Relaxed structures: amorphous SiO2/HfO2 with an oxide layer of 75% Ga and 25% Zr

Each slab has the added oxide between SiO2 below and HfO2 above. Learned potentials melted, quenched and relaxed it. DFT then relaxed only its middle, for up to 12 steps.

A slab (Ga6Hf24O109Si24Zr2), relaxed in r2SCAN:
165
Lattice="10.5 0 0 0 10.5 0 0 0 28" pbc="T T F"
O 4.976 3.59 5.2
O 7.311 4.863 5.252
O 5.118 6.359 5.26
O 6.064 8.851 5.312
O 5.819 0.955 5.401
O 8.28 0.032 5.533
O 8.697 2.614 5.506
O 0.345 1.408 5.579
O 3.318 1.573 5.678
Si 5.746 4.946 5.716
O 3.46 8.271 5.915
Si 6.719 10.214 5.937
Si 4.845 2.131 5.952
O 9.864 5.05 6.009
Si 5.002 7.804 5.99
Si 9.296 1.217 6.082
Si 8.514 4.124 6.064
Si 1.825 1.175 6.256
O 1.703 10.051 6.262
O 1.164 7.209 6.467
Si 2.095 8.552 6.742
Si 0.31 5.913 7.041
O 5.679 4.941 7.349
O 1.847 2.175 7.544
O 5.481 2.404 7.462
O 7.958 3.794 7.56
O 5.318 7.782 7.59
O 6.62 9.999 7.574
O 9.252 0.925 7.712
O 1.253 4.799 7.774
Si 6.4 3.652 8.033
O 9.771 6.56 8.067
O 2.117 8.838 8.341
Si 1.799 3.466 8.523
Si 5.643 9.071 8.523
O 8.858 8.914 8.741
O 4.357 10.012 8.841
Si 8.976 0.056 9.093
Si 9.234 7.377 9.3
O 3.074 3.972 9.403
Si 2.93 9.654 9.48
O 6.436 3.813 9.61
O 2.366 0.644 9.672
O 0.786 2.795 9.662
O 10.359 0.2 9.905
O 7.815 6.801 9.861
O 6.183 8.762 9.995
O 7.888 0.752 10.163
Si 0.996 1.275 10.226
O 10.34 6.839 10.368
O 3.034 8.811 10.839
Si 3.102 4.591 10.927
Si 7.181 7.899 10.882
O 2.271 6.018 10.979
Si 6.139 3.961 11.174
O 4.674 4.663 11.355
O 8.524 8.668 11.44
Si 0.797 6.453 11.6
Si 7.346 1.171 11.691
O 6.239 2.428 11.7
O 1.191 1.248 11.819
O 2.36 3.611 11.952
O 7.253 4.805 12.009
O 6.296 0.022 12.202
O 6.423 7.242 12.151
O 0.568 7.918 12.414
Ga 3.215 8.206 12.481
O 0.42 5.383 12.723
Si 9.449 8.233 12.724
O 8.47 1.585 12.806
Si 1.866 2.332 12.786
Si 7.265 6.105 12.995
Ga 4.821 0.5 13.077
O 8.764 6.777 13.236
O 3.345 1.754 13.361
O 3.37 6.752 13.447
O 3.775 9.563 13.547
O 9.249 9.355 13.803
O 0.772 2.563 13.916
O 6.611 5.752 14.402
Hf 9.389 2.102 14.537
Hf 0.11 5.598 14.692
O 4.785 4.164 14.855
O 9.081 4.207 14.947
O 5.226 0.727 14.957
Hf 4.401 6.162 15.026
Zr 4.031 2.468 15.244
O 1.67 4.607 15.273
O 0.416 7.57 15.314
O 5.359 7.928 15.303
Ga 4.384 9.483 15.383
Ga 9.863 9.203 15.5
O 10.287 0.579 15.554
O 7.735 2.209 15.869
Zr 7.219 4.432 16.09
O 3.111 6.493 16.52
O 2.959 9.88 16.492
O 8.132 6.247 16.628
O 8.232 9.188 16.59
O 2.699 2.241 16.657
O 5.309 2.556 16.918
O 5.612 5.816 16.916
O 0.198 2.631 17.039
Hf 6.512 0.906 17.082
Ga 1.31 4.174 17.051
O 0.321 5.817 17.118
Ga 1.377 7.498 17.107
Hf 6.653 7.696 17.13
O 5.55 9.605 17.098
Hf 1.263 0.736 17.175
O 0.424 9.286 17.191
O 8.001 4.068 17.94
O 8.006 0.823 18.346
O 2.688 4.303 18.251
Hf 4.026 5.966 18.365
Hf 9.221 5.971 18.42
Hf 3.837 9.52 18.433
Hf 9.25 2.543 18.476
Hf 3.915 2.567 18.498
O 2.642 7.859 18.487
Hf 9.222 9.36 18.456
O 2.667 0.715 18.702
O 7.903 7.751 18.715
O 10.464 0.731 18.844
O 5.212 7.702 18.784
O 5.25 0.87 18.857
O 10.384 7.651 18.928
O 5.058 4.23 19.003
O 10.31 4.237 19.029
O 4.006 2.491 20.571
O 9.257 2.487 20.57
O 4.009 5.984 20.566
O 9.256 5.989 20.566
O 4.006 9.501 20.563
O 9.255 9.499 20.562
O 1.282 2.489 20.769
O 6.532 2.486 20.759
O 1.279 5.986 20.763
O 6.53 5.982 20.766
O 1.279 9.491 20.759
O 6.529 9.486 20.763
Hf 0.166 7.739 21.05
Hf 0.163 0.739 21.054
Hf 5.413 0.737 21.052
Hf 0.165 4.236 21.057
Hf 5.414 4.233 21.057
Hf 5.419 7.734 21.053
Hf 2.751 5.986 22.148
Hf 2.75 9.491 22.147
Hf 8.002 9.488 22.148
Hf 2.75 2.488 22.157
Hf 7.997 2.484 22.152
Hf 8.002 5.983 22.151
O 4.04 0.739 22.525
O 9.289 0.736 22.527
O 4.041 4.238 22.529
O 9.289 4.238 22.525
O 4.043 7.74 22.518
O 9.293 7.74 22.519
O 1.597 0.736 22.581
O 6.846 0.737 22.577
O 1.601 4.24 22.583
O 6.849 4.232 22.581
O 1.604 7.739 22.571
O 6.854 7.734 22.578

A slab (Ga6Hf24O109Si24Zr2), relaxed in r2SCAN:
165
Lattice="10.5 0 0 0 10.5 0 0 0 30" pbc="T T F"
O 4.485 0.013 5.406
O 4.401 7.62 5.469
O 4.502 2.638 5.952
O 2.312 8.982 6.046
Si 3.951 9.093 6.005
O 3.802 5.15 6.148
Si 5.057 1.201 6.403
O 6.688 1.162 6.568
Si 4.222 6.594 6.749
O 2.048 3.235 6.78
Si 3.596 3.694 6.796
O 0.42 6.954 7.183
Si 1.615 8.083 7.255
O 10.227 4.294 7.406
O 8.996 0.065 7.455
O 5.656 6.439 7.492
O 4.698 9.013 7.469
O 8.428 6.353 7.681
O 2.917 7.122 7.664
Si 7.608 0.792 7.884
O 4.47 0.941 7.92
Si 0.862 3.185 7.88
Si 9.959 5.845 7.922
O 0.477 1.61 8.063
O 0.916 9.347 8.056
Si 10.395 0.1 8.317
O 4.059 3.789 8.344
Si 6.963 6.134 8.384
Si 5.059 10.08 8.616
O 6.933 4.547 8.674
O 8.03 2.126 8.755
O 6.671 10.283 8.783
O 1.39 3.783 9.307
O 10.299 5.848 9.524
Si 7.184 3.231 9.603
O 6.953 6.878 9.843
O 10.082 0.011 9.889
O 5.725 2.525 9.882
Si 4.296 3.257 9.851
O 4.364 9.79 10.02
Si 0.879 4.945 10.329
O 4.266 7.19 10.356
O 3.188 2.259 10.546
O 4.409 4.566 10.814
O 2.11 5.849 10.844
O 8.622 8.56 10.848
O 7.859 3.46 11.029
O 7.809 0.569 11.134
Si 4.566 8.606 11.07
Si 9.058 10.095 11.056
Si 3.678 5.931 11.203
Si 7.387 7.617 11.209
O 0.257 4.329 11.676
O 6.087 8.538 11.713
Si 3.008 1.723 12.057
Ga 7.582 2.01 12.193
O 3.506 8.798 12.28
O 1.527 1.154 12.372
O 9.948 10.118 12.435
O 7.832 6.745 12.508
O 4.324 0.89 12.552
O 9.587 2.235 12.71
O 3.963 6.298 12.781
Si 10.165 3.769 13.043
Si 0.08 0.938 13.072
O 6.206 2.648 13.197
O 3.299 2.87 13.237
O 8.862 4.542 13.545
Si 3.691 7.751 13.506
O 7.566 0.356 13.716
Si 4.821 2.014 13.702
Si 7.854 5.78 13.811
O 6.357 5.345 14.13
Ga 6.12 9.79 14.079
O 0.792 3.596 14.2
O 2.391 7.578 14.411
O 4.952 8.354 14.422
O 10.375 0.924 14.694
O 5.194 0.777 14.905
O 4.557 3.047 15.149
O 8.495 6.369 15.234
O 2.412 1.053 15.309
Zr 2.347 2.985 15.345
O 10.082 9.12 15.426
Hf 8.561 0.027 15.462
Ga 5.38 4.847 15.534
O 7.125 9.063 15.548
Ga 9.713 7.47 15.986
Ga 2.615 6.924 16.076
O 3.686 5.337 16.182
Hf 1.041 0.073 16.399
O 7.359 1.152 16.734
Hf 5.49 1.824 16.662
O 6.181 6.427 16.715
O 0.912 7.179 16.713
O 6.288 3.768 16.796
Hf 5.703 8.272 16.791
O 3.677 8.169 16.915
O 1.592 4.206 16.951
O 9.689 0.306 17.237
Zr 7.814 5.062 17.352
O 9.825 5.231 17.437
O 1.26 1.804 17.487
O 3.787 2.688 17.547
O 8.677 3.087 17.806
O 9.098 7.572 17.853
O 2.203 9.95 17.989
O 4.815 0.388 18.069
Hf 3.207 4.546 18.111
Hf 0.12 3.497 18.234
O 7.125 9.473 18.225
O 2.467 6.413 18.54
Hf 8.478 1.144 18.581
Hf 0.316 6.695 18.635
Hf 2.925 1.224 18.837
O 5.144 8.043 18.84
Hf 3.059 8.363 19.013
O 7.197 5.615 19.087
Ga 8.367 8.473 19.26
O 2.106 3.26 19.562
O 6.766 1.402 19.733
O 9.916 2.135 19.673
O 0.243 5.01 19.73
Hf 5.88 10.003 19.725
O 4.392 4.78 19.775
O 1.176 8.168 19.867
O 9.255 9.928 19.935
Hf 5.613 6.41 20.026
O 1.722 0.613 20.425
O 3.921 9.856 20.368
O 4.217 1.96 20.476
O 6.946 8.135 20.554
O 9.45 7.214 20.655
O 3.885 7.276 21.005
Hf 0.501 1.986 21.296
Hf 3.25 3.764 21.302
Hf 0.037 9.041 21.455
Hf 5.889 2.01 21.623
Hf 0.15 5.599 21.678
O 6.514 5.805 21.691
O 6.711 10.474 21.75
O 2.166 5.344 21.895
Hf 3.07 0.253 22.13
O 10.259 3.678 22.176
Hf 7.932 7.296 22.211
O 10.218 0.51 22.272
O 2.317 2.181 22.302
O 4.951 3.805 22.404
O 1.784 9.308 22.433
O 7.739 2.385 22.467
O 0.697 7.219 22.681
Hf 2.789 7.377 22.685
O 8.874 8.976 22.828
O 8.995 5.718 22.917
O 4.786 0.996 22.953
Hf 8.507 0.634 23.388
Hf 5.593 5.519 23.427
O 3.906 9.11 23.385
Hf 5.825 9.561 23.367
O 6.391 7.589 23.537
Hf 8.632 3.761 23.602
O 3.839 6.25 23.929
O 6.978 4.52 24.401
O 9.23 2.106 24.506
O 7.065 10.442 24.557

A slab (Ga6Hf24O109Si24Zr2), relaxed in r2SCAN:
165
Lattice="10.5 0 0 0 10.5 0 0 0 29" pbc="T T F"
O 0.985 2.749 5.372
O 1.237 5.369 5.499
O 4.037 5.784 5.57
O 2.121 0.061 5.746
O 10.129 0.573 5.747
O 2.299 7.861 5.724
O 9.185 4.072 5.955
Si 2.515 6.272 6.047
Si 1.067 1.28 6.081
O 7.373 2.01 6.134
Si 0.334 4.105 6.069
O 6.572 4.59 6.058
O 6.233 7.219 6.118
O 8.583 8.67 6.051
Si 5.492 5.781 6.384
Si 7.741 3.559 6.586
Si 1.964 9.177 6.621
O 6.373 9.893 6.591
Si 9.562 9.841 6.659
Si 7.108 8.425 6.75
Si 7.122 0.737 7.149
O 0.416 9.106 7.171
O 8.574 0.166 7.676
O 1.441 1.63 7.65
O 0.587 4.054 7.67
O 2.531 6.176 7.664
O 5.068 5.57 7.944
O 2.905 9.26 7.947
O 7.752 3.458 8.241
O 3.155 3.699 8.215
O 7.347 8.009 8.31
O 6.284 1.317 8.406
Si 1.657 3.068 8.386
Si 3.575 5.255 8.499
Si 2.185 8.932 9.437
O 9.932 2.737 9.589
Si 8.374 3.036 9.695
O 1.663 7.406 9.695
Si 7.67 8.023 9.881
O 0.863 9.793 9.896
Si 6.105 1.584 9.974
O 1.72 3.1 10.01
O 3.632 5.681 10.037
O 8.178 6.536 10.194
O 8.767 9.156 10.241
O 7.654 1.769 10.394
O 5.354 2.958 10.391
O 3.368 9.237 10.488
O 0.279 5.222 10.573
O 5.385 0.367 10.705
Si 0.323 3.576 10.699
O 8.472 4.116 10.914
O 6.37 8.234 10.857
Si 0.961 6.641 10.961
Si 10.213 9.322 10.969
Si 7.849 5.518 11.409
Si 4.032 10.374 11.423
O 6.275 5.154 11.496
Si 3.55 5.769 11.639
O 0.028 7.819 11.585
O 3.059 1.069 11.767
Si 5.439 3.783 11.801
O 2.065 6.215 12.079
O 0.299 2.904 12.156
O 3.955 4.32 12.201
Si 5.571 8.053 12.227
O 10.206 10.361 12.2
O 4.508 6.889 12.274
Ga 1.59 1.731 12.601
O 4.674 9.389 12.64
O 8.387 6.124 12.78
O 6.05 2.959 13.01
O 6.498 8.071 13.589
O 1.693 0.323 13.961
O 2.24 2.898 13.997
Ga 8.282 7.41 14.028
Ga 10.482 10.084 13.992
O 4.818 0.865 14.105
O 0.05 5.49 14.478
O 7.159 0.277 14.573
Ga 1.517 4.462 14.712
O 9.252 8.847 14.658
Hf 6.367 2.203 14.812
Zr 5.515 9.587 14.804
Hf 3.14 1.414 15.015
O 7.915 3.423 15.018
O 3.081 5.256 15.236
O 9.985 0.76 15.362
O 7.956 6.465 15.601
Hf 9.172 4.731 15.701
O 4.643 2.582 15.975
O 0.408 3.596 16.077
O 3.885 10.241 16.057
O 4.032 7.876 16.264
Zr 8.344 10.403 16.266
O 6.792 8.895 16.381
Ga 0.368 1.891 16.626
O 1.516 8.89 16.592
O 6.984 1.36 16.823
Hf 3.825 5.964 16.805
O 2.204 1.616 16.896
Si 3.108 9.074 16.912
Hf 7.579 7.303 17.399
O 5.882 6.066 17.498
O 8.738 4.018 17.61
O 9.536 6.447 17.618
O 9.469 1.275 17.735
O 2.147 6.552 17.799
Hf 3.952 2.421 17.914
O 8.989 9.054 17.886
O 3.26 4.232 18.015
Hf 0.525 7.827 18.014
Hf 7.633 2.51 18.393
O 5.712 3.284 18.506
O 3.265 9.372 18.484
O 0.596 4.045 19.266
Hf 9.419 5.076 19.297
Hf 9.639 0.048 19.391
Hf 2.151 5.249 19.409
Hf 6.007 5.159 19.381
O 0.713 9.222 19.385
O 7.58 6.567 19.481
Ga 2.309 0.029 19.565
O 3.699 1.396 19.597
O 7.886 1.125 19.787
O 0.738 1.169 19.815
O 4.171 6.018 19.791
O 0.551 6.568 19.797
O 7.729 3.993 19.859
O 2.393 0.027 21.462
O 5.902 0.03 21.459
O 9.403 0.03 21.455
O 2.391 5.279 21.463
O 5.9 5.284 21.459
O 9.398 5.283 21.466
O 2.396 2.551 21.662
O 5.899 2.555 21.652
O 9.397 2.557 21.653
O 2.406 7.804 21.659
O 5.905 7.807 21.65
O 9.408 7.805 21.658
Hf 0.645 1.437 21.945
Hf 4.148 1.439 21.947
Hf 7.65 1.439 21.941
Hf 4.155 6.69 21.945
Hf 7.654 6.69 21.946
Hf 0.655 6.687 21.952
Hf 2.397 4.022 23.047
Hf 5.9 4.024 23.041
Hf 9.397 4.023 23.047
Hf 2.406 9.273 23.047
Hf 5.907 9.272 23.042
Hf 9.408 9.275 23.043
O 0.649 0.061 23.416
O 4.151 0.064 23.415
O 7.659 0.064 23.41
O 0.649 5.312 23.424
O 4.147 5.314 23.413
O 7.646 5.316 23.419
O 0.643 2.87 23.474
O 4.151 2.874 23.472
O 7.646 2.873 23.47
O 0.659 8.12 23.479
O 4.161 8.122 23.474
O 7.654 8.123 23.471

A slab (Ga6Hf24O109Si24Zr2), relaxed in r2SCAN:
165
Lattice="10.5 0 0 0 10.5 0 0 0 29" pbc="T T F"
O 3.092 10.142 5.449
O 5.09 1.649 5.467
O 2.459 2.173 5.482
O 7.808 2.2 5.732
O 2.63 7.328 5.756
Si 3.602 1.123 5.952
O 10.441 2.784 6.047
O 6.095 4.151 5.993
O 2.141 4.635 6.14
O 9.418 0.23 6.21
Si 6.279 2.517 6.183
O 0.182 6.115 6.202
Si 3.26 8.761 6.299
Si 1.507 3.139 6.379
Si 9.194 1.832 6.508
Si 1.749 6.162 6.532
O 4.846 8.746 6.523
O 8.343 5.433 6.639
O 9.32 8.074 6.766
O 6.265 6.781 6.939
Si 6.777 5.261 6.984
Si 9.443 6.507 7.138
O 7.219 9.412 7.062
Si 8.832 9.543 7.163
Si 6.088 8.315 7.429
O 3.617 1.126 7.583
O 6.202 2.205 7.782
O 2.619 8.9 7.777
O 1.699 2.822 7.974
O 8.988 1.961 8.133
O 1.749 6.509 8.14
O 6.53 4.688 8.483
Si 3.077 2.262 8.61
O 4.138 3.494 8.71
O 9.324 9.931 8.661
O 9.465 6.393 8.77
Si 5.746 3.326 8.86
Si 2.61 7.685 8.852
O 5.972 8.357 9.062
O 3.969 6.852 9.165
Si 8.81 0.858 9.295
O 7.285 0.523 9.786
O 3.025 1.383 10.002
Si 4.855 7.914 10.094
O 1.702 8.247 10.054
O 6.208 2.812 10.34
Si 9.213 6.276 10.356
O 9.547 1.591 10.527
O 4.001 9.255 10.453
O 7.672 6.683 10.637
Si 3.669 0.269 11.012
Si 6.553 1.345 10.975
O 9.471 4.845 11.048
O 1.938 5.777 11.079
Si 1.286 7.261 11.239
O 10.169 7.275 11.277
O 5.154 0.731 11.489
O 5.266 7.111 11.454
Si 6.719 6.492 11.912
Si 9.275 1.571 12.134
O 2.607 0.126 12.241
O 7.652 1.272 12.201
O 4.101 4.031 12.266
O 6.603 4.947 12.409
O 10.425 0.485 12.508
O 2.121 7.644 12.59
Ga 9.78 4.64 12.793
Zr 2.841 5.475 12.816
O 9.506 2.878 13.068
O 7.305 7.375 13.117
Si 1.355 0.434 13.238
Si 5.463 4.057 13.192
O 1.093 4.604 13.397
O 6.013 2.692 13.801
O 1.677 1.7 14.156
O 4.822 5.097 14.321
O 8.908 5.588 14.318
Ga 2.398 8.329 14.284
O 1.099 9.66 14.262
Si 8.154 7.127 14.479
Ga 1.143 3.302 14.72
O 9.319 8.182 14.675
O 3.842 9.32 14.715
O 8.923 0.888 14.78
O 2.699 6.602 14.838
Ga 7.322 1.815 14.907
Ga 9.807 9.851 15.241
O 7.146 7.043 15.733
O 2.682 3.748 15.824
O 6.264 0.557 15.926
O 7.492 3.451 15.991
Ga 8.901 4.615 15.969
Zr 3.827 5.372 16.016
O 0.104 3.956 16.102
Hf 4.411 10.234 16.245
O 0.201 9.635 16.825
O 5.483 5.303 17.351
O 5.63 8.966 17.385
O 3.113 1.438 17.503
O 3.116 9.205 17.524
O 8.323 5.493 17.597
Hf 6.847 7.287 17.693
O 8.238 1.813 17.784
Hf 1.654 3.492 17.753
O 2.798 5.322 17.83
O 8.097 8.95 17.773
O 0.562 1.795 17.852
O 5.722 1.983 17.919
Hf 1.503 0.029 18.011
Hf 6.904 0.216 17.981
Hf 6.766 3.635 17.99
O 10.481 3.918 18.927
O 10.418 7.19 19.023
O 5.345 7.097 19.14
Hf 9.528 1.913 19.215
Hf 4.133 8.809 19.231
O 5.286 0.047 19.299
Hf 4.199 1.847 19.288
Hf 4.128 5.505 19.327
O 10.456 0.002 19.426
O 5.146 3.747 19.424
Hf 9.4 5.551 19.405
Hf 9.377 8.807 19.355
O 2.628 3.333 19.561
O 7.996 3.677 19.643
O 7.916 7.143 19.649
O 2.765 0.065 19.712
O 7.995 0.219 19.693
O 2.917 7.187 19.75
O 0.939 1.896 21.265
O 6.188 1.891 21.277
O 0.934 5.392 21.266
O 6.184 5.386 21.279
O 0.936 8.894 21.267
O 6.186 8.882 21.279
O 3.468 1.891 21.461
O 8.717 1.889 21.471
O 3.464 5.395 21.463
O 8.711 5.386 21.479
O 3.466 8.894 21.463
O 8.714 8.888 21.474
Hf 2.351 0.143 21.747
Hf 2.351 3.642 21.744
Hf 2.35 7.143 21.747
Hf 7.603 0.138 21.761
Hf 7.6 3.636 21.766
Hf 7.6 7.137 21.765
Hf 4.934 1.889 22.858
Hf 10.192 1.89 22.856
Hf 4.933 5.391 22.859
Hf 10.191 5.387 22.858
Hf 4.933 8.89 22.859
Hf 10.19 8.889 22.857
O 0.985 0.145 23.222
O 6.229 0.139 23.228
O 0.987 3.642 23.223
O 6.23 3.637 23.238
O 0.986 7.141 23.224
O 6.23 7.135 23.238
O 3.787 0.141 23.282
O 9.044 0.141 23.287
O 3.787 3.642 23.274
O 9.044 3.636 23.291
O 3.787 7.144 23.279
O 9.046 7.141 23.287

A slab (Ga6Hf24O109Si24Zr2), relaxed in r2SCAN:
165
Lattice="10.5 0 0 0 10.5 0 0 0 29" pbc="T T F"
O 4.387 8.602 5.315
O 2.157 7.042 5.455
O 7.006 9.18 5.48
O 1.742 9.541 5.533
O 4.971 0.527 5.726
O 9.665 8.575 5.743
Si 2.89 8.423 5.891
Si 5.517 9.542 6.032
O 10.315 5.756 6.135
O 5.868 2.868 6.17
O 2.182 4.626 6.195
O 7.888 6.806 6.239
O 10.125 0.453 6.263
O 8.047 4.34 6.34
Si 8.16 8.385 6.314
Si 1.388 6 6.433
Si 0.329 9.527 6.353
O 3.144 2.26 6.478
Si 4.702 1.822 6.637
O 0.4 2.81 6.654
Si 8.85 5.644 6.804
Si 1.938 3.24 6.958
Si 7.188 3.207 7.061
Si 9.874 1.693 7.235
O 8.286 2.009 7.217
O 3.113 8.473 7.508
O 5.635 9.435 7.645
O 8.072 8.752 7.908
O 0.643 9.047 7.891
O 1.496 6.551 7.964
O 4.987 1.571 8.229
O 8.966 5.626 8.427
Si 1.843 8.073 8.432
O 1.97 3.516 8.543
O 6.578 3.609 8.531
O 10.328 1.296 8.72
Si 6.776 9.222 8.772
Si 5.516 2.675 9.315
O 7.327 10.472 9.647
O 4.197 3.374 9.888
O 6.135 8.211 9.865
Si 2.613 3.109 9.953
Si 9.147 5.619 10.037
O 2.065 8.169 9.982
Si 0.412 1.299 10.235
O 2.032 1.612 10.226
O 0.244 5.693 10.307
O 6.247 2.086 10.613
O 8.464 6.895 10.78
O 8.57 4.328 10.852
O 0.245 10.359 10.902
Si 6.757 0.629 11.008
O 10.131 2.341 11.183
O 2.13 4.019 11.156
O 5.349 10.206 11.32
O 4.144 7.777 11.448
Si 5.556 8.513 11.358
Si 2.533 7.817 11.473
Si 1.111 5.169 11.573
Si 9.372 3.501 12.035
O 2.068 6.384 12.014
Si 8.359 7.593 12.231
O 7.651 0.576 12.306
O 9.5 8.721 12.34
O 6.773 8.071 12.379
O 1.81 8.94 12.399
Si 0.311 9.673 12.36
O 0.043 4.519 12.613
Ga 4.342 0.351 12.953
O 8.469 2.967 13.256
O 5.442 1.755 13.386
O 4.562 9.207 13.529
O 8.656 6.687 13.55
O 0.275 0.1 13.674
O 2.939 1.184 13.739
Zr 7.338 1.503 14.114
O 0.779 7.065 14.132
O 3.883 4.11 14.746
O 4.19 7.004 14.654
Si 9.793 6.984 14.695
Ga 5.587 8.408 14.72
Ga 4.223 2.377 14.817
Ga 2.392 7.498 14.832
O 6.901 9.979 14.778
Zr 1.605 0.378 15.182
O 9.494 8.42 15.518
O 2.347 9.188 15.514
O 6.002 2.17 15.759
Ga 4.077 5.513 15.77
O 8.816 1.07 15.946
Ga 8.27 9.736 15.913
O 9.63 6.026 15.99
O 3.014 1.64 16.139
O 6.41 7.65 16.128
O 2.418 6.329 16.376
O 0.788 0.726 17.267
O 4.928 5.624 17.429
Hf 9.526 7.323 17.475
O 8.152 8.979 17.63
Hf 9.405 1.932 17.712
Hf 6.016 2.221 17.719
O 7.87 3.43 17.711
O 0.746 8.542 17.741
O 0.709 3.183 17.854
O 4.18 3.201 17.866
Hf 2.444 2.03 17.991
Hf 6.049 7.237 18.008
O 4.153 8.193 18.013
Hf 2.266 7.239 18.117
O 4.91 0.64 18.262
O 7.537 1.022 18.343
O 7.976 6.366 18.349
O 0.338 6.188 18.547
Hf 0.759 9.905 19.217
O 2.497 0.498 19.297
O 9.711 0.717 19.346
Hf 4.364 4.627 19.288
Hf 7.671 4.624 19.334
O 2.675 5.725 19.341
Hf 4.182 9.716 19.328
Hf 0.863 4.497 19.378
Hf 7.985 9.915 19.395
O 6.072 3.294 19.723
O 5.938 5.866 19.66
O 6.138 8.815 19.672
O 2.524 3.264 19.815
O 9.495 3.676 19.819
O 2.401 8.555 19.835
O 9.564 8.651 19.828
O 0.784 4.535 21.466
O 4.285 4.535 21.468
O 7.787 4.532 21.467
O 0.792 9.786 21.462
O 4.291 9.781 21.463
O 7.786 9.784 21.465
O 0.785 2.009 21.66
O 4.288 2.007 21.653
O 7.783 2.007 21.658
O 0.782 7.258 21.661
O 4.285 7.256 21.663
O 7.79 7.254 21.655
Hf 2.536 3.125 21.946
Hf 6.034 3.126 21.948
Hf 9.534 3.124 21.948
Hf 2.535 8.372 21.946
Hf 6.038 8.372 21.947
Hf 9.535 8.374 21.946
Hf 0.787 0.537 23.046
Hf 4.288 0.537 23.044
Hf 7.784 0.539 23.049
Hf 0.781 5.787 23.052
Hf 4.282 5.786 23.053
Hf 7.786 5.788 23.05
O 2.533 4.491 23.422
O 6.032 4.494 23.423
O 9.533 4.494 23.422
O 2.54 9.741 23.417
O 6.039 9.744 23.419
O 9.539 9.747 23.414
O 2.539 1.683 23.47
O 6.033 1.687 23.476
O 9.533 1.687 23.475
O 2.529 6.933 23.476
O 6.038 6.935 23.474
O 9.531 6.939 23.481
